Relaxed surfaces of YZrSn (I4/mmm)

Miller indices refer to the conventional cell with roughly a = 4.4 Å, c = 16.5 Å. A slab's termination, or an adsorbate's site, needn't be the most stable one. Unless it was free, the lattice is the bulk crystal's, which may come from another functional.

A (001) slab with Sn2Zr4 beyond the crystal's formula (Sn8Y6Zr10, net moment 4.5 μB), relaxed in r2SCAN:
24
Lattice="4.3731 0 0 0 8.7461 0 0 0 29.354" pbc="T T F"
Y 0 0 7.806
Zr 0 4.375 8.221
Sn 2.187 2.234 8.278
Sn 2.187 6.514 8.277
Zr 0 2.168 10.477
Zr 2.187 4.374 10.519
Zr 0 6.578 10.478
Zr 2.187 8.745 10.496
Sn 2.187 2.181 12.707
Sn 2.187 6.565 12.709
Y 0 0.001 13.449
Y 0 4.372 13.461
Y 2.187 2.185 15.905
Y 2.187 6.56 15.893
Sn 0 0.005 16.647
Sn 0 4.368 16.645
Zr 0 6.559 18.835
Zr 2.187 0.018 18.877
Zr 0 2.188 18.858
Zr 2.187 4.355 18.876
Sn 0 4.419 21.077
Zr 2.187 6.557 21.133
Sn 0 8.699 21.076
Y 2.187 2.186 21.548

A (001) slab with Sn2Zr4 beyond the crystal's formula (Sn4Y2Zr6, net moment 0.9 μB), relaxed in r2SCAN:
12
Lattice="4.3731 0 0 0 4.3731 0 0 0 29.354" pbc="T T F"
Zr 0 0 8.218
Sn 2.187 2.187 8.267
Zr 2.187 0 10.474
Zr 0 2.187 10.474
Sn 2.187 2.187 12.723
Y 0 0 13.454
Y 2.187 2.187 15.9
Sn 0 0 16.631
Zr 2.187 0 18.88
Zr 0 2.187 18.88
Sn 0 0 21.087
Zr 2.187 2.187 21.136
